Relaxed structures from a DFT study of WCl3 adsorbed on W(110)

They can include metastable forms and reference structures, such as a clean host or a free molecule. Learned potentials proposed many of the starting structures, and made any amorphous part.

A slab (Cl3W65), relaxed in rev-vdW-DF2 with the first 32 atoms held:
68
Lattice="10.9878 0 0 -3.6626 10.3594 0 0 0 25" pbc="T T F"
W 0 0 6
W 2.747 0 6
W 5.494 0 6
W 8.241 0 6
W -0.916 2.59 6
W 1.831 2.59 6
W 4.578 2.59 6
W 7.325 2.59 6
W -1.831 5.18 6
W 0.916 5.18 6
W 3.663 5.18 6
W 6.41 5.18 6
W -2.747 7.769 6
W 0 7.769 6
W 2.747 7.769 6
W 5.494 7.769 6
W 0.916 1.295 8.243
W 3.663 1.295 8.243
W 6.41 1.295 8.243
W 9.156 1.295 8.243
W 0 3.885 8.243
W 2.747 3.885 8.243
W 5.494 3.885 8.243
W 8.241 3.885 8.243
W -0.916 6.475 8.243
W 1.831 6.475 8.243
W 4.578 6.475 8.243
W 7.325 6.475 8.243
W -1.831 9.064 8.243
W 0.916 9.064 8.243
W 3.663 9.064 8.243
W 6.41 9.064 8.243
W 5.488 -0.001 10.493
W 8.23 0.008 10.48
W 10.985 0.002 10.5
W 1.816 2.567 10.473
W 4.562 2.571 10.488
W 7.318 2.595 10.481
W 10.061 2.597 10.48
W -1.833 5.186 10.493
W 0.926 5.179 10.499
W 3.671 5.173 10.474
W 6.421 5.201 10.488
W -2.732 7.764 10.498
W 0.013 7.76 10.497
W 2.751 7.76 10.499
W 5.51 7.792 10.473
W -0.906 10.347 10.498
W 0.885 1.284 12.616
W 6.409 9.097 12.617
W 3.697 1.277 12.704
W 6.426 1.288 12.669
W 9.139 1.308 12.657
W -0.047 3.892 12.655
W 2.689 3.882 12.67
W 5.532 3.858 12.682
W 8.253 3.872 12.669
W 1.88 6.44 12.738
W 7.354 6.449 12.704
W -0.897 6.476 12.663
W 4.561 6.53 12.67
W 0.921 9.046 12.663
W -1.822 9.058 12.654
W 3.64 9.107 12.655
W 4.236 4.774 14.658
Cl 2.953 2.603 14.852
Cl 5.855 6.708 14.852
Cl 4.98 4.248 16.806

A slab (Cl3W65), relaxed in rev-vdW-DF2 with the first 32 atoms held:
68
Lattice="10.9878 0 0 -3.6626 10.3594 0 0 0 25" pbc="T T F"
W 0 0 6
W 2.747 0 6
W 5.494 0 6
W 8.241 0 6
W -0.916 2.59 6
W 1.831 2.59 6
W 4.578 2.59 6
W 7.325 2.59 6
W -1.831 5.18 6
W 0.916 5.18 6
W 3.663 5.18 6
W 6.41 5.18 6
W -2.747 7.769 6
W 0 7.769 6
W 2.747 7.769 6
W 5.494 7.769 6
W 0.916 1.295 8.243
W 3.663 1.295 8.243
W 6.41 1.295 8.243
W 9.156 1.295 8.243
W 0 3.885 8.243
W 2.747 3.885 8.243
W 5.494 3.885 8.243
W 8.241 3.885 8.243
W -0.916 6.475 8.243
W 1.831 6.475 8.243
W 4.578 6.475 8.243
W 7.325 6.475 8.243
W -1.831 9.064 8.243
W 0.916 9.064 8.243
W 3.663 9.064 8.243
W 6.41 9.064 8.243
W 2.74 0.002 10.49
W 8.23 0.001 10.488
W 10.972 0.01 10.496
W 1.83 2.589 10.489
W 4.583 2.58 10.488
W 7.325 2.589 10.492
W 10.062 2.602 10.491
W -1.816 5.201 10.454
W 0.924 5.175 10.49
W 3.678 5.168 10.495
W 6.424 5.174 10.491
W 0.001 7.771 10.495
W 2.751 7.764 10.49
W 5.493 7.768 10.489
W 8.234 7.776 10.49
W 1.821 10.344 10.467
W 0.912 1.294 12.643
W 3.64 1.28 12.648
W 0.024 3.895 12.65
W 2.747 3.88 12.644
W -0.913 6.479 12.636
W 4.579 6.471 12.643
W 7.327 6.501 12.65
W 3.656 9.038 12.648
W 0.916 9.065 12.644
W 6.405 9.063 12.644
W 6.385 1.261 12.689
W 8.272 3.929 12.692
W 1.838 6.469 12.66
W -1.838 9.069 12.66
W 9.112 1.303 12.774
W 5.516 3.845 12.773
W 7.404 2.703 14.736
Cl 9.229 1.173 15.212
Cl 5.353 3.913 15.212
Cl 7.958 3.487 16.886

A slab (Cl3W65), relaxed in rev-vdW-DF2 with the first 32 atoms held:
68
Lattice="10.9878 0 0 -3.6626 10.3594 0 0 0 25" pbc="T T F"
W 0 0 6
W 2.747 0 6
W 5.494 0 6
W 8.241 0 6
W -0.916 2.59 6
W 1.831 2.59 6
W 4.578 2.59 6
W 7.325 2.59 6
W -1.831 5.18 6
W 0.916 5.18 6
W 3.663 5.18 6
W 6.41 5.18 6
W -2.747 7.769 6
W 0 7.769 6
W 2.747 7.769 6
W 5.494 7.769 6
W 0.916 1.295 8.243
W 3.663 1.295 8.243
W 6.41 1.295 8.243
W 9.156 1.295 8.243
W 0 3.885 8.243
W 2.747 3.885 8.243
W 5.494 3.885 8.243
W 8.241 3.885 8.243
W -0.916 6.475 8.243
W 1.831 6.475 8.243
W 4.578 6.475 8.243
W 7.325 6.475 8.243
W -1.831 9.064 8.243
W 0.916 9.064 8.243
W 3.663 9.064 8.243
W 6.41 9.064 8.243
W 2.737 0.004 10.498
W 5.5 0.009 10.495
W 8.245 0.003 10.492
W 1.826 2.59 10.502
W 4.568 2.587 10.498
W 7.331 2.589 10.491
W 10.067 2.594 10.507
W 0.918 5.174 10.493
W 3.669 5.183 10.474
W 6.4 5.154 10.459
W 9.135 5.17 10.485
W -2.721 7.777 10.486
W 0.01 7.793 10.454
W 2.75 7.769 10.482
W 5.497 7.771 10.488
W -3.652 10.343 10.493
W 3.709 1.256 12.649
W 9.145 1.29 12.648
W 5.475 3.883 12.628
W 1.871 6.486 12.649
W 0.927 9.055 12.63
W 0.928 1.272 12.681
W 6.42 1.299 12.658
W -0.014 3.919 12.672
W 2.777 3.881 12.694
W -0.837 6.473 12.657
W 4.543 6.473 12.661
W 7.249 6.485 12.657
W 3.665 9.061 12.664
W 6.368 9.07 12.653
W 8.262 3.902 12.775
W -1.848 9.049 12.776
Cl 1.249 2.992 14.612
W -2.289 6.483 14.657
Cl 8.416 4.228 15.361
Cl -2.014 8.732 15.36

A slab (Cl3W65), relaxed in rev-vdW-DF2 with the first 32 atoms held:
68
Lattice="10.9878 0 0 -3.6626 10.3594 0 0 0 25" pbc="T T F"
W 0 0 6
W 2.747 0 6
W 5.494 0 6
W 8.241 0 6
W -0.916 2.59 6
W 1.831 2.59 6
W 4.578 2.59 6
W 7.325 2.59 6
W -1.831 5.18 6
W 0.916 5.18 6
W 3.663 5.18 6
W 6.41 5.18 6
W -2.747 7.769 6
W 0 7.769 6
W 2.747 7.769 6
W 5.494 7.769 6
W 0.916 1.295 8.243
W 3.663 1.295 8.243
W 6.41 1.295 8.243
W 9.156 1.295 8.243
W 0 3.885 8.243
W 2.747 3.885 8.243
W 5.494 3.885 8.243
W 8.241 3.885 8.243
W -0.916 6.475 8.243
W 1.831 6.475 8.243
W 4.578 6.475 8.243
W 7.325 6.475 8.243
W -1.831 9.064 8.243
W 0.916 9.064 8.243
W 3.663 9.064 8.243
W 6.41 9.064 8.243
W 2.741 0.004 10.491
W 5.492 0.002 10.495
W 10.983 0 10.487
W 1.825 2.595 10.491
W 4.574 2.594 10.492
W 7.321 2.572 10.467
W 10.065 2.592 10.497
W 0.914 5.192 10.488
W 3.661 5.182 10.489
W 6.414 5.166 10.494
W 9.147 5.178 10.502
W -2.737 7.767 10.489
W 0.016 7.785 10.459
W 2.753 7.767 10.487
W 5.506 7.76 10.494
W 4.581 10.349 10.481
W 0.959 1.283 12.644
W 6.397 1.288 12.635
W 4.557 6.474 12.644
W -1.821 9.078 12.646
W 0.919 9.052 12.637
W 6.407 9.097 12.643
W 3.667 1.297 12.669
W 9.169 1.272 12.669
W 0.022 3.884 12.712
W 2.722 3.874 12.658
W 5.459 3.873 12.657
W 8.165 3.874 12.696
W -0.904 6.486 12.695
W 1.84 6.469 12.66
W 3.665 9.063 12.65
W 7.321 6.495 12.77
W 8.963 5.348 14.697
Cl 9.677 2.982 14.752
Cl 7.206 6.818 15.278
Cl -0.955 5.563 16.767

A slab (Cl3W65), relaxed in rev-vdW-DF2 with the first 32 atoms held:
68
Lattice="10.9878 0 0 -3.6626 10.3594 0 0 0 25" pbc="T T F"
W 0 0 6
W 2.747 0 6
W 5.494 0 6
W 8.241 0 6
W -0.916 2.59 6
W 1.831 2.59 6
W 4.578 2.59 6
W 7.325 2.59 6
W -1.831 5.18 6
W 0.916 5.18 6
W 3.663 5.18 6
W 6.41 5.18 6
W -2.747 7.769 6
W 0 7.769 6
W 2.747 7.769 6
W 5.494 7.769 6
W 0.916 1.295 8.243
W 3.663 1.295 8.243
W 6.41 1.295 8.243
W 9.156 1.295 8.243
W 0 3.885 8.243
W 2.747 3.885 8.243
W 5.494 3.885 8.243
W 8.241 3.885 8.243
W -0.916 6.475 8.243
W 1.831 6.475 8.243
W 4.578 6.475 8.243
W 7.325 6.475 8.243
W -1.831 9.064 8.243
W 0.916 9.064 8.243
W 3.663 9.064 8.243
W 6.41 9.064 8.243
W 2.737 0.008 10.488
W 10.986 -0.001 10.492
W 1.82 2.597 10.487
W 4.567 2.595 10.479
W 7.307 2.564 10.464
W 10.058 2.578 10.499
W -1.814 5.174 10.482
W 0.918 5.202 10.48
W 3.666 5.179 10.483
W 6.418 5.18 10.491
W -2.733 7.757 10.505
W 0.002 7.787 10.484
W 2.759 7.771 10.491
W 5.506 7.765 10.489
W 1.825 10.357 10.5
W 4.591 10.351 10.497
W 6.369 1.284 12.619
W 1.864 6.481 12.634
W 0.922 9.075 12.63
W 0.928 1.306 12.667
W 3.651 1.311 12.657
W 9.205 1.264 12.698
W 0.044 3.92 12.716
W 2.766 3.885 12.666
W 5.436 3.893 12.652
W 8.17 3.873 12.654
W 7.336 6.431 12.694
W 4.6 6.476 12.659
W 6.414 9.042 12.659
W -1.845 9.099 12.652
W 3.672 9.057 12.652
W -0.906 6.505 12.758
W -1.379 4.592 14.718
Cl 8.327 2.407 14.814
Cl -0.783 6.821 15.257
Cl -0.366 3.811 16.661
